Relaxed point defects in NaAl5BeLi4Mg4Zn5Te20 (P1)

Each is one defect in a periodic cell, named by the atoms that it adds and removes. Nearby atoms may have rearranged, and its site needn't be the most stable one. Unless it was free, the lattice is the bulk crystal's, which may come from another functional.

Te in place of one Na atom (Al10Be2Li8Mg8NaTe41Zn10, charge +1), loosely relaxed in r2SCAN:
80
Lattice="-0.015 -0.0068 12.1692 -14.1186 -0.0279 0.019 -0.0279 -14.1391 0.0095" pbc="T T T"
Al -7.119 -7.082 0.014
Al -4.337 -1.469 0.025
Al -1.443 -9.769 0.147
Mg -11.297 -8.507 0.12
Mg -2.909 -5.651 0.062
Al -12.749 -4.385 0.126
Te -7.746 -11.999 1.533
Te -10.721 -3.537 1.548
Te -6.345 -2.162 1.536
Te -2.292 -0.796 1.494
Te -3.422 -10.71 1.568
Te -9.055 -7.829 1.615
Te -5.122 -6.402 1.588
Te -11.579 -13.322 1.675
Te -13.576 -9.018 1.708
Te -0.643 -5.03 1.717
Zn -5.738 -4.243 3.03
Zn -1.565 -2.807 3.005
Zn -2.924 -12.9 3.055
Li -12.798 -11.24 3.108
Zn -8.404 -9.953 3.087
Li -4.24 -8.558 3.072
Be -0.021 -7.043 3.141
Li -9.875 -5.65 3.097
Zn -11.314 -1.491 3.083
Li -7.116 -0.04 3.068
Te -2.014 -7.636 4.446
Te -0.804 -12.188 4.497
Te -10.579 -10.522 4.543
Te -12.108 -6.528 4.472
Te -13.515 -2.047 4.487
Te -5.005 -13.426 4.603
Te -6.319 -9.458 4.557
Te -7.797 -4.698 4.555
Te -3.555 -3.661 4.55
Te -9.281 -0.767 4.6
Mg -1.505 -9.928 6.005
Al -0.1 -14.135 6.09
Al -5.661 -11.384 6.117
Al -11.389 -8.53 6.059
Na -7.055 -7.084 6.108
Al -2.731 -5.697 6.085
Mg -12.682 -4.284 6.059
Al -8.489 -2.774 6.121
Mg -9.96 -12.698 6.17
Mg -4.269 -1.444 6.176
Te -13.413 -9.206 7.563
Te -0.752 -4.931 7.61
Te -10.487 -3.601 7.64
Te -12.202 -13.465 7.656
Te -3.652 -10.637 7.659
Te -9.439 -7.874 7.7
Te -4.682 -6.302 7.652
Te -6.551 -1.951 7.736
Te -2.016 -0.739 7.686
Te -7.674 -12.107 7.779
Zn -12.708 -11.254 9.021
Zn -4.225 -8.452 9.037
Zn -8.527 -9.918 9.127
Li -0.082 -7.093 9.149
Li -5.709 -4.225 9.076
Zn -1.528 -2.903 9.125
Be -7.088 -14.138 9.191
Li -2.861 -12.759 9.227
Zn -9.989 -5.733 9.187
Li -11.299 -1.444 9.168
Te -13.382 -2.608 10.515
Te -9.055 -0.589 10.513
Te -5.088 -13.633 10.567
Te -0.702 -11.606 10.571
Te -10.595 -10.727 10.634
Te -6.402 -9.084 10.552
Te -7.834 -5.121 10.597
Te -3.599 -3.468 10.646
Te -2.213 -7.873 10.692
Te -12.071 -6.366 10.715
Te -13.351 -13.956 11.693
Al -9.676 -12.741 12.121
Mg -5.601 -11.338 12.087
Mg -8.52 -2.867 12.106

Te in place of one Na atom (Al10Be2Li8Mg8NaTe41Zn10, charge +3), relaxed in r2SCAN:
80
Lattice="-0.015 -0.0068 12.1692 -14.1186 -0.0279 0.019 -0.0279 -14.1391 0.0095" pbc="T T T"
Te -14.093 -14.15 0.05
Mg -2.877 -5.714 0.027
Mg -11.319 -8.419 0.09
Al -1.458 -9.8 0.175
Al -12.684 -4.317 0.164
Te -6.24 -2.156 1.528
Te -11.706 -13.374 1.581
Te -7.901 -12.031 1.554
Te -3.474 -10.704 1.555
Te -9.069 -7.812 1.597
Te -5.089 -6.418 1.559
Te -10.657 -3.525 1.574
Te -13.577 -9.019 1.683
Te -0.604 -5.042 1.681
Te -2.435 -0.85 1.688
Zn -5.68 -4.277 3.002
Li -7.103 -0.047 3.036
Li -12.77 -11.22 3.077
Zn -8.459 -9.921 3.096
Li -4.239 -8.535 3.097
Li -9.853 -5.671 3.134
Zn -1.433 -2.947 3.117
Zn -11.269 -1.477 3.076
Zn -2.938 -12.715 3.176
Be -14.121 -7.086 3.165
Te -1.996 -7.619 4.45
Te -0.753 -12.158 4.505
Te -6.344 -9.456 4.521
Te -12.101 -6.576 4.479
Te -7.75 -4.67 4.523
Te -13.455 -2.041 4.503
Te -5.016 -13.423 4.595
Te -10.604 -10.534 4.558
Te -3.526 -3.664 4.555
Te -9.254 -0.74 4.58
Mg -1.504 -9.898 6.015
Mg -12.636 -4.321 6.033
Al -0.087 -14.129 6.091
Al -5.686 -11.363 6.097
Al -11.409 -8.563 6.098
Na -7.04 -7.065 6.091
Al -2.702 -5.695 6.111
Al -8.463 -2.758 6.089
Mg -9.94 -12.694 6.166
Mg -4.268 -1.443 6.166
Te -3.671 -10.619 7.623
Te -13.431 -9.247 7.632
Te -0.69 -4.931 7.618
Te -10.459 -3.621 7.604
Te -12.173 -13.51 7.658
Te -9.434 -7.87 7.689
Te -4.663 -6.289 7.662
Te -6.54 -1.943 7.722
Te -2.014 -0.709 7.664
Te -7.672 -12.099 7.768
Zn -12.633 -11.317 9.006
Zn -4.275 -8.466 9.026
Zn -1.485 -2.876 9.042
Be -7.083 -14.127 9.148
Zn -8.511 -9.902 9.094
Li -5.685 -4.209 9.07
Li -11.192 -1.472 9.091
Li -2.899 -12.728 9.159
Li -0.073 -7.095 9.169
Zn -9.927 -5.72 9.166
Te -5.085 -13.602 10.54
Te -9.031 -0.595 10.499
Te -0.677 -11.733 10.601
Te -10.604 -10.678 10.614
Te -6.417 -9.098 10.562
Te -2.203 -7.969 10.649
Te -7.803 -5.107 10.595
Te -3.504 -3.484 10.605
Te -13.376 -2.404 10.572
Te -12.07 -6.231 10.67
Al -9.741 -12.734 12.028
Al -4.365 -1.498 12.048
Mg -5.717 -11.362 12.122
Mg -8.458 -2.857 12.112
Al -7.131 -7.086 12.178

Te in place of one Na atom (Al10Be2Li8Mg8NaTe41Zn10, charge -1), loosely relaxed in r2SCAN:
80
Lattice="-0.015 -0.0068 12.1692 -14.1186 -0.0279 0.019 -0.0279 -14.1391 0.0095" pbc="T T T"
Al -1.444 -9.737 0.023
Mg -11.312 -8.505 0.094
Mg -2.866 -5.536 0.061
Te -1.745 -13.833 0.439
Te -11.944 -13.52 1.28
Te -6.288 -2.056 1.364
Te -7.838 -12.045 1.532
Te -3.508 -10.395 1.535
Te -10.648 -3.58 1.543
Te -9.046 -7.824 1.583
Te -5.104 -6.304 1.557
Te -13.563 -9.122 1.679
Te -0.5 -5.176 1.666
Te -2.758 -1.437 2.404
Zn -2.707 -12.652 2.745
Zn -11.232 -1.326 2.835
Li -12.649 -11.463 2.902
Zn -5.71 -4.088 2.938
Zn -8.43 -9.972 3.06
Be -14.069 -7.18 3.131
Li -9.827 -5.663 3.112
Li -7.011 -0.035 3.08
Li -4.275 -8.365 3.172
Zn -1.194 -3.247 3.299
Te -0.688 -12.205 4.435
Te -4.879 -13.264 4.537
Te -10.605 -10.552 4.51
Te -1.946 -7.676 4.497
Te -12.067 -6.596 4.482
Te -7.73 -4.636 4.513
Te -13.283 -2.091 4.533
Te -9.246 -0.741 4.534
Te -6.385 -9.371 4.551
Te -3.511 -3.834 4.677
Mg -1.457 -10.006 6
Mg -4.19 -1.385 6.046
Al -0.042 -0.042 6.048
Mg -9.981 -12.725 6.137
Al -5.684 -11.321 6.072
Al -11.391 -8.602 6.075
Na -7.023 -6.979 6.15
Mg -12.587 -4.342 6.08
Al -8.459 -2.718 6.078
Al -2.656 -5.792 6.219
Te -3.67 -10.589 7.617
Te -13.391 -9.294 7.61
Te -10.414 -3.612 7.642
Te -1.972 -0.769 7.647
Te -12.185 -13.518 7.667
Te -7.698 -12.077 7.726
Te -9.417 -7.905 7.674
Te -0.652 -4.926 7.652
Te -6.493 -1.883 7.657
Te -4.657 -6.286 7.753
Be -7.116 -14.1 9.143
Li -2.857 -12.718 9.146
Zn -12.723 -11.362 9.116
Zn -8.544 -9.941 9.134
Zn -4.209 -8.459 9.094
Li -5.602 -4.092 9.12
Li -14.13 -7.141 9.15
Zn -9.93 -5.757 9.164
Zn -1.25 -2.85 9.223
Li -11.367 -1.543 9.228
Te -5.136 -13.533 10.48
Te -9.072 -0.569 10.454
Te -0.754 -11.667 10.583
Te -10.591 -10.744 10.649
Te -6.414 -9.088 10.564
Te -7.782 -5.1 10.56
Te -2.181 -7.757 10.666
Te -12.018 -6.329 10.683
Te -3.452 -3.32 10.655
Te -13.436 -2.237 10.835
Mg -5.659 -11.338 12.13
Mg -8.521 -2.824 12.062
Al -9.844 -12.833 12.182
Al -7.112 -7.061 12.167
Al -12.686 -4.264 12.177
Al -4.067 -1.237 12.16

Te in place of one Na atom (Al10Be2Li8Mg8NaTe41Zn10, charge +2, atomic moments summing to 0.6 μB), relaxed in r2SCAN:
80
Lattice="-0.015 -0.0068 12.1692 -14.1186 -0.0279 0.019 -0.0279 -14.1391 0.0095" pbc="T T T"
Al -7.117 -7.08 0.013
Mg -2.904 -5.658 0.048
Mg -11.301 -8.482 0.112
Al -12.708 -4.388 0.145
Al -1.473 -9.735 0.164
Te -7.823 -12.014 1.546
Te -6.294 -2.156 1.517
Te -11.626 -13.353 1.624
Te -3.454 -10.69 1.568
Te -9.061 -7.821 1.611
Te -5.106 -6.408 1.578
Te -10.683 -3.549 1.562
Te -2.37 -0.822 1.592
Te -13.582 -9.014 1.695
Te -0.623 -5.047 1.701
Zn -5.705 -4.251 3.007
Li -7.105 -0.049 3.05
Zn -2.919 -12.798 3.109
Li -12.788 -11.232 3.082
Zn -8.442 -9.936 3.098
Li -4.246 -8.537 3.1
Li -9.856 -5.665 3.131
Zn -1.482 -2.879 3.053
Zn -11.285 -1.504 3.079
Be -14.13 -7.082 3.168
Te -0.77 -12.174 4.505
Te -6.342 -9.457 4.542
Te -2.003 -7.627 4.454
Te -12.104 -6.56 4.478
Te -7.762 -4.678 4.536
Te -3.533 -3.66 4.542
Te -13.478 -2.043 4.495
Te -5.001 -13.425 4.594
Te -10.603 -10.535 4.551
Te -9.272 -0.748 4.59
Mg -1.507 -9.914 6.013
Mg -12.655 -4.305 6.041
Al -0.091 -14.134 6.099
Al -5.674 -11.375 6.103
Al -11.403 -8.553 6.082
Na -7.04 -7.065 6.096
Al -2.711 -5.691 6.096
Al -8.468 -2.763 6.1
Mg -9.966 -12.699 6.183
Mg -4.255 -1.443 6.167
Te -3.669 -10.622 7.643
Te -13.424 -9.229 7.602
Te -0.713 -4.931 7.611
Te -10.464 -3.623 7.612
Te -12.196 -13.498 7.689
Te -9.431 -7.879 7.682
Te -4.669 -6.287 7.653
Te -6.538 -1.943 7.723
Te -2.008 -0.731 7.685
Te -7.675 -12.105 7.77
Zn -12.705 -11.289 9.032
Zn -4.259 -8.45 9.032
Zn -8.525 -9.913 9.102
Li -5.692 -4.213 9.068
Zn -1.482 -2.897 9.094
Li -11.254 -1.503 9.124
Be -7.09 -14.134 9.163
Li -2.885 -12.739 9.187
Li -0.074 -7.091 9.161
Zn -9.953 -5.74 9.167
Te -5.096 -13.607 10.549
Te -9.053 -0.597 10.497
Te -0.73 -11.608 10.598
Te -10.605 -10.716 10.62
Te -6.417 -9.091 10.553
Te -7.816 -5.12 10.587
Te -3.55 -3.464 10.616
Te -13.369 -2.545 10.568
Te -2.222 -7.879 10.669
Te -12.053 -6.33 10.693
Te -13.734 -14.025 11.964
Al -9.693 -12.738 12.065
Mg -5.659 -11.342 12.108
Mg -8.492 -2.871 12.1
Al -4.361 -1.478 12.108

Te in place of one Li atom (Al10Be2Li7Mg8Na2Te41Zn10, charge +1), loosely relaxed in r2SCAN:
80
Lattice="-0.015 -0.0068 12.1692 -14.1186 -0.0279 0.019 -0.0279 -14.1391 0.0095" pbc="T T T"
Al -12.739 -4.317 0.045
Mg -2.906 -5.629 0.06
Na -0.075 -0.001 0.073
Mg -11.263 -8.604 0.164
Te -11.612 -13.62 1.449
Te -7.767 -12.012 1.516
Te -3.464 -10.706 1.542
Te -13.767 -8.724 1.492
Te -6.355 -2.161 1.506
Te -9.026 -7.793 1.614
Te -5.119 -6.382 1.571
Te -10.715 -3.555 1.553
Te -2.42 -0.798 1.631
Te -0.638 -4.971 1.694
Te -11.933 -10.979 2.501
Zn -8.147 -9.856 2.979
Li -4.164 -8.514 3.008
Zn -5.725 -4.227 3.017
Li -7.141 -0.054 3.047
Li -9.869 -5.64 3.117
Zn -1.532 -2.831 3.05
Zn -2.984 -12.819 3.157
Be -0.09 -6.94 3.173
Zn -11.282 -1.551 3.164
Te -0.825 -12.209 4.49
Te -2.022 -7.624 4.476
Te -12.126 -6.549 4.46
Te -7.784 -4.694 4.544
Te -13.515 -2.05 4.523
Te -5.075 -13.429 4.628
Te -6.181 -9.396 4.571
Te -3.554 -3.67 4.559
Te -9.257 -0.792 4.636
Te -10.216 -10.423 4.732
Mg -1.545 -9.978 5.979
Al -0.174 -14.123 6.105
Al -5.665 -11.373 6.13
Al -11.48 -8.484 6.136
Na -7.116 -7.081 6.108
Al -2.745 -5.692 6.12
Mg -12.711 -4.301 6.072
Al -8.471 -2.802 6.148
Mg -4.259 -1.447 6.182
Mg -9.995 -12.821 6.27
Te -13.467 -9.272 7.587
Te -4.738 -6.281 7.632
Te -0.75 -4.956 7.639
Te -10.498 -3.627 7.629
Te -12.261 -13.495 7.691
Te -3.675 -10.634 7.67
Te -9.474 -7.882 7.71
Te -6.531 -1.973 7.742
Te -2.036 -0.767 7.712
Te -7.684 -12.101 7.778
Zn -4.267 -8.427 9.006
Zn -12.821 -11.321 9.099
Zn -8.553 -9.93 9.135
Li -5.66 -4.211 9.114
Be -7.064 -14.151 9.168
Li -2.81 -12.724 9.219
Li -0.057 -7.112 9.182
Zn -10.011 -5.722 9.204
Zn -1.37 -2.889 9.179
Li -11.323 -1.508 9.159
Te -5.068 -13.631 10.535
Te -6.428 -9.08 10.539
Te -9.032 -0.604 10.462
Te -10.616 -10.763 10.606
Te -2.272 -7.834 10.648
Te -7.829 -5.106 10.57
Te -3.533 -3.447 10.636
Te -0.705 -11.76 10.673
Te -13.4 -2.384 10.666
Te -12.03 -6.384 10.75
Al -9.681 -12.773 12.072
Mg -5.622 -11.354 12.06
Mg -8.54 -2.867 12.093
Al -1.566 -9.844 12.151
Al -7.121 -7.061 12.156
Al -4.364 -1.483 12.152

Te in place of one Li atom (Al10Be2Li7Mg8Na2Te41Zn10, charge -1), loosely relaxed in r2SCAN:
80
Lattice="-0.015 -0.0068 12.1692 -14.1186 -0.0279 0.019 -0.0279 -14.1391 0.0095" pbc="T T T"
Mg -11.378 -8.578 0.132
Mg -2.909 -5.622 0.07
Al -12.763 -4.266 0.064
Na -13.967 -14.111 0.308
Te -7.588 -12.145 1.244
Te -3.44 -10.725 1.443
Te -9.017 -7.855 1.495
Te -5.17 -6.356 1.523
Te -6.368 -2.157 1.484
Te -10.729 -3.557 1.574
Te -2.386 -0.805 1.57
Te -11.591 -13.189 1.739
Te -13.655 -9.052 1.658
Te -0.636 -5.006 1.691
Zn -7.861 -9.973 2.571
Li -3.992 -8.463 2.825
Zn -11.252 -1.331 2.918
Zn -5.773 -4.222 3.01
Zn -1.51 -2.829 3.04
Zn -3.01 -12.814 3.087
Be -14.129 -7.09 3.081
Li -9.883 -5.728 3.108
Li -7.194 -0.028 3.054
Te -5.914 -9.458 4.405
Te -1.974 -7.636 4.442
Te -13.472 -2.005 4.438
Te -0.855 -12.171 4.459
Te -12.149 -6.578 4.485
Te -3.571 -3.666 4.522
Te -5.076 -13.461 4.605
Te -7.801 -4.729 4.565
Te -9.305 -0.782 4.643
Te -11.858 -10.702 4.682
Te -9.136 -10.19 4.754
Mg -10.087 -12.596 6.048
Mg -1.555 -9.956 6.035
Na -7.304 -7.328 5.965
Mg -12.739 -4.286 5.982
Al -0.125 -14.108 6.06
Al -5.687 -11.4 6.109
Al -2.776 -5.712 6.059
Al -8.532 -2.794 6.122
Al -11.778 -8.602 6.205
Mg -4.288 -1.464 6.18
Te -4.826 -6.352 7.49
Te -0.796 -4.918 7.584
Te -10.555 -3.645 7.609
Te -2.022 -0.762 7.645
Te -12.246 -13.492 7.686
Te -3.708 -10.663 7.678
Te -9.668 -7.922 7.737
Te -6.575 -1.997 7.727
Te -7.709 -12.158 7.793
Te -13.7 -9.167 7.867
Zn -4.277 -8.416 8.968
Li -5.674 -4.265 9.027
Zn -12.897 -11.351 9.127
Zn -8.645 -9.966 9.107
Li -11.366 -1.518 9.147
Li -2.778 -12.748 9.176
Zn -10.085 -5.762 9.187
Zn -1.39 -2.861 9.157
Be -7.087 -0.035 9.173
Li -0.193 -6.958 9.3
Te -5.03 -13.714 10.433
Te -6.464 -9.063 10.448
Te -7.867 -5.088 10.496
Te -9.104 -0.623 10.482
Te -10.665 -10.778 10.634
Te -3.562 -3.478 10.597
Te -0.742 -11.856 10.717
Te -2.34 -7.852 10.698
Te -13.454 -2.333 10.691
Te -12.104 -6.339 10.783
Mg -5.504 -11.351 11.846
Al -9.802 -12.815 12.143
Al -7.153 -7.049 12.063
Mg -8.583 -2.88 12.079
Al -4.361 -1.5 12.127
Al -1.427 -9.838 12.176

Te in place of one Li atom (Al10Be2Li7Mg8Na2Te41Zn10, charge -3), loosely relaxed in r2SCAN:
80
Lattice="-0.015 -0.0068 12.1692 -14.1186 -0.0279 0.019 -0.0279 -14.1391 0.0095" pbc="T T T"
Al -7.185 -7.096 0.023
Na -0.05 -14.082 0.112
Al -9.83 -12.655 0.092
Mg -11.309 -8.456 0.185
Te -10.696 -3.593 1.424
Te -6.329 -2.221 1.375
Te -3.448 -10.735 1.541
Te -5.112 -6.433 1.548
Te -0.54 -5.18 1.518
Te -11.76 -13.385 1.609
Te -7.812 -11.973 1.588
Te -13.671 -9.213 1.56
Te -2.364 -0.898 1.6
Te -9.097 -7.708 1.69
Zn -5.378 -4.164 2.906
Zn -1.054 -2.959 2.891
Zn -11.086 -1.431 2.934
Be -0.224 -7.316 2.997
Li -7.081 -0.129 3.039
Zn -2.97 -12.903 3.095
Li -12.755 -11.347 3.068
Zn -8.483 -9.886 3.076
Li -4.385 -8.628 3.051
Te -12.404 -6.838 4.289
Te -3.032 -3.705 4.334
Te -2.168 -7.798 4.382
Te -0.795 -12.262 4.494
Te -13.23 -2.09 4.468
Te -5.046 -13.436 4.643
Te -10.606 -10.592 4.572
Te -6.446 -9.363 4.635
Te -9.181 -0.772 4.644
Te -9.638 -4.789 4.766
Te -6.281 -3.704 5.263
Na -7.299 -6.58 5.628
Mg -12.141 -4.443 5.904
Mg -1.509 -9.991 5.997
Al -11.486 -8.568 5.989
Al -2.613 -5.741 5.996
Al -0.075 -0.141 6.034
Al -5.755 -11.356 6.107
Mg -4.523 -1.715 6.096
Mg -9.976 -12.773 6.176
Al -8.632 -2.901 6.191
Te -0.547 -5.004 7.436
Te -9.449 -7.791 7.544
Te -4.686 -6.368 7.484
Te -2.109 -0.905 7.515
Te -3.708 -10.668 7.61
Te -13.439 -9.291 7.596
Te -12.248 -13.523 7.669
Te -7.741 -12.018 7.824
Te -6.696 -1.712 8.017
Te -10.583 -3.364 8.073
Li -5.74 -4.182 8.893
Li -2.882 -12.852 9.04
Zn -4.252 -8.437 8.966
Zn -1.389 -3.03 8.979
Zn -12.826 -11.352 9.1
Zn -8.649 -9.792 9.073
Li -0.095 -7.109 9.102
Zn -10.011 -5.696 9.121
Be -7.15 -13.962 9.373
Li -11.474 -1.317 9.507
Te -0.82 -11.86 10.525
Te -6.449 -9.077 10.529
Te -7.799 -5.175 10.529
Te -3.587 -3.507 10.504
Te -5.046 -13.543 10.614
Te -2.259 -7.889 10.639
Te -12.056 -6.41 10.649
Te -9.114 -0.428 10.644
Te -10.666 -10.672 10.656
Te -13.642 -2.388 10.692
Mg -8.599 -2.889 11.959
Mg -5.688 -11.302 12.132
Al -1.509 -9.936 12.103
Al -12.695 -4.319 12.092
Al -4.317 -1.515 12.075
Mg -2.92 -5.644 12.173

Te in place of one Li atom (Al10Be2Li7Mg8Na2Te41Zn10, charge -2, atomic moments summing to 0.6 μB), loosely relaxed in r2SCAN:
80
Lattice="-0.015 -0.0068 12.1692 -14.1186 -0.0279 0.019 -0.0279 -14.1391 0.0095" pbc="T T T"
Al -7.177 -7.113 0.015
Na -0.035 -14.085 0.086
Al -9.82 -12.676 0.074
Mg -11.288 -8.462 0.165
Te -10.731 -3.578 1.435
Te -6.329 -2.195 1.373
Te -3.434 -10.732 1.543
Te -5.095 -6.462 1.526
Te -11.767 -13.352 1.6
Te -7.807 -11.98 1.569
Te -13.631 -9.148 1.598
Te -0.569 -5.119 1.558
Te -2.362 -0.879 1.587
Te -9.085 -7.72 1.679
Zn -5.416 -4.194 2.809
Zn -1.163 -2.907 2.933
Zn -11.154 -1.409 2.897
Be -0.134 -7.197 3.005
Li -7.121 -0.109 3.033
Zn -2.978 -12.9 3.1
Li -12.757 -11.32 3.08
Zn -8.462 -9.892 3.062
Li -4.312 -8.621 3.069
Te -12.267 -6.732 4.342
Te -2.072 -7.757 4.384
Te -3.157 -3.714 4.38
Te -0.801 -12.264 4.49
Te -13.275 -2.084 4.465
Te -5.065 -13.462 4.628
Te -10.595 -10.557 4.563
Te -6.399 -9.411 4.596
Te -9.244 -0.777 4.629
Te -9.486 -4.861 4.716
Te -6.444 -3.862 5.139
Na -7.238 -6.753 5.744
Mg -12.207 -4.378 5.931
Mg -1.495 -9.99 5.993
Al -11.434 -8.555 6.03
Al -2.615 -5.754 6.023
Al -5.744 -11.383 6.106
Mg -4.578 -1.74 6.053
Al -0.101 -0.129 6.051
Mg -10.007 -12.752 6.166
Al -8.7 -2.825 6.234
Te -0.566 -4.977 7.446
Te -4.669 -6.376 7.512
Te -2.15 -0.901 7.502
Te -3.697 -10.672 7.601
Te -13.424 -9.265 7.585
Te -9.429 -7.815 7.613
Te -12.265 -13.505 7.67
Te -7.743 -12.054 7.803
Te -10.609 -3.396 8.038
Te -6.712 -1.79 7.96
Li -5.73 -4.222 8.929
Zn -4.235 -8.459 8.983
Zn -1.414 -2.999 8.976
Li -2.856 -12.844 9.054
Zn -12.827 -11.327 9.1
Zn -8.62 -9.847 9.099
Li -0.089 -7.092 9.096
Zn -10.007 -5.714 9.169
Be -7.151 -14.011 9.331
Li -11.47 -1.305 9.471
Te -6.435 -9.091 10.528
Te -7.802 -5.167 10.55
Te -3.584 -3.508 10.512
Te -5.052 -13.563 10.575
Te -0.797 -11.818 10.552
Te -2.238 -7.884 10.64
Te -9.108 -0.464 10.626
Te -10.653 -10.688 10.65
Te -12.074 -6.39 10.668
Te -13.634 -2.378 10.662
Mg -8.601 -2.893 12
Mg -5.665 -11.323 12.124
Al -1.478 -9.9 12.142
Al -12.731 -4.294 12.102
Al -4.316 -1.51 12.062
Mg -2.911 -5.651 12.165

Te in place of one Mg atom (Al10Be2Li8Mg7Na2Te41Zn10, charge +2), relaxed in r2SCAN:
80
Lattice="-0.015 -0.0068 12.1692 -14.1186 -0.0279 0.019 -0.0279 -14.1391 0.0095" pbc="T T T"
Al -12.598 -4.248 0.021
Al -4.302 -1.432 0.039
Mg -11.316 -8.503 0.088
Te -2.986 -5.519 0.116
Al -1.414 -9.833 0.331
Te -11.856 -13.397 1.462
Te -7.819 -12.059 1.513
Te -6.296 -2.182 1.507
Te -2.25 -0.803 1.543
Te -3.462 -10.759 1.625
Te -9.081 -7.861 1.622
Te -5.316 -6.503 1.628
Te -10.634 -3.503 1.566
Te -13.518 -9.052 1.775
Te -0.324 -4.979 1.808
Zn -11.29 -1.329 2.938
Li -12.694 -11.377 3.071
Zn -8.441 -10.025 3.068
Li -4.193 -8.625 3.143
Li -9.812 -5.627 3.066
Zn -5.71 -4.19 3.078
Zn -1.413 -2.815 3.061
Li -7.131 -0.058 3.069
Zn -2.909 -12.901 3.155
Be -14.037 -7.102 3.2
Te -1.966 -7.623 4.419
Te -0.765 -12.192 4.522
Te -6.366 -9.44 4.52
Te -12.011 -6.533 4.466
Te -3.487 -3.669 4.521
Te -13.421 -2.01 4.502
Te -5.022 -13.442 4.613
Te -10.575 -10.561 4.559
Te -7.744 -4.724 4.58
Te -9.289 -0.767 4.596
Mg -1.464 -9.918 5.999
Al -11.331 -8.546 6.042
Mg -12.61 -4.278 6.012
Al -0.071 -14.137 6.122
Al -5.709 -11.369 6.075
Al -2.665 -5.698 6.072
Al -8.486 -2.761 6.098
Mg -9.993 -12.736 6.2
Na -6.988 -7.091 6.166
Mg -4.249 -1.457 6.178
Te -13.37 -9.174 7.535
Te -3.682 -10.633 7.581
Te -0.662 -4.967 7.574
Te -10.461 -3.615 7.634
Te -12.227 -13.458 7.748
Te -9.393 -7.896 7.687
Te -4.598 -6.28 7.685
Te -6.542 -1.954 7.725
Te -2 -0.763 7.698
Te -7.677 -12.127 7.764
Zn -4.332 -8.504 8.97
Li -5.816 -4.266 8.998
Zn -12.724 -11.205 9.059
Zn -8.584 -9.975 9.095
Zn -9.991 -5.764 9.136
Zn -1.207 -2.898 9.064
Be -7.103 -14.154 9.185
Li -2.888 -12.723 9.161
Li -0.029 -7.088 9.153
Li -11.317 -1.516 9.184
Te -0.89 -11.277 10.427
Te -3.602 -3.351 10.439
Te -5.063 -13.657 10.542
Te -6.427 -9.153 10.534
Te -9.063 -0.582 10.5
Te -10.615 -10.735 10.647
Te -7.851 -5.135 10.577
Te -2.226 -7.98 10.732
Te -12.048 -6.327 10.701
Te -13.425 -2.327 10.711
Na -0.143 -13.827 11.89
Mg -5.649 -11.4 12.12
Al -7.271 -7.17 12.082
Mg -8.513 -2.842 12.074
Al -9.831 -12.806 12.171

Te in place of one Mg atom (Al10Be2Li8Mg7Na2Te41Zn10, charge +1, atomic moments summing to 0.6 μB), loosely relaxed in r2SCAN:
80
Lattice="-0.015 -0.0068 12.1692 -14.1186 -0.0279 0.019 -0.0279 -14.1391 0.0095" pbc="T T T"
Mg -11.36 -8.53 0.068
Al -12.647 -4.278 0.074
Al -1.4 -9.876 0.209
Te -11.818 -13.387 1.498
Te -7.821 -12.051 1.532
Te -6.267 -2.185 1.487
Te -3.438 -10.744 1.589
Te -9.15 -7.874 1.621
Te -10.634 -3.514 1.566
Te -2.269 -0.814 1.582
Te -13.565 -9.043 1.735
Te -0.436 -5.003 1.746
Te -5.375 -6.558 1.764
Zn -11.27 -1.345 2.943
Li -12.697 -11.339 3.045
Zn -1.406 -2.875 3.034
Zn -2.902 -12.876 3.133
Zn -8.465 -10.008 3.077
Li -9.823 -5.63 3.088
Zn -5.692 -4.175 3.097
Li -7.106 -0.074 3.057
Li -4.162 -8.658 3.17
Be -14.061 -7.052 3.156
Te -1.956 -7.618 4.439
Te -0.755 -12.165 4.502
Te -6.369 -9.453 4.52
Te -12.037 -6.539 4.473
Te -3.48 -3.661 4.545
Te -13.417 -2.012 4.478
Te -5.006 -13.44 4.609
Te -10.592 -10.545 4.58
Te -7.746 -4.691 4.583
Te -9.268 -0.759 4.593
Mg -1.442 -9.906 6.014
Mg -12.617 -4.271 6.006
Al -0.049 -14.124 6.083
Al -5.702 -11.377 6.078
Al -11.356 -8.532 6.076
Na -6.982 -7.075 6.139
Al -2.671 -5.696 6.089
Al -8.484 -2.742 6.114
Mg -9.973 -12.726 6.191
Mg -4.232 -1.45 6.192
Te -3.672 -10.636 7.572
Te -13.373 -9.19 7.599
Te -0.668 -4.937 7.578
Te -10.459 -3.618 7.635
Te -12.199 -13.468 7.711
Te -9.386 -7.88 7.692
Te -4.614 -6.281 7.689
Te -6.54 -1.936 7.728
Te -1.965 -0.734 7.662
Te -7.673 -12.111 7.77
Zn -4.305 -8.512 8.975
Li -5.743 -4.217 9.04
Zn -12.735 -11.263 9.079
Zn -8.562 -9.95 9.114
Zn -1.203 -2.855 9.078
Be -7.089 -14.132 9.194
Li -2.872 -12.724 9.153
Li -0.036 -7.052 9.165
Zn -9.967 -5.752 9.166
Li -11.289 -1.506 9.171
Te -3.566 -3.18 10.367
Te -0.806 -11.532 10.497
Te -9.049 -0.576 10.508
Te -5.078 -13.577 10.554
Te -10.603 -10.747 10.636
Te -6.427 -9.115 10.556
Te -7.817 -5.13 10.603
Te -2.234 -8.002 10.668
Te -12.039 -6.326 10.706
Te -13.363 -2.361 10.688
Na -0.097 -13.976 11.995
Te -3.367 -5.685 12.019
Mg -5.664 -11.35 12.141
Mg -8.508 -2.842 12.086
Al -9.819 -12.801 12.176
Al -7.281 -7.156 12.157
Al -4.297 -1.391 12.173
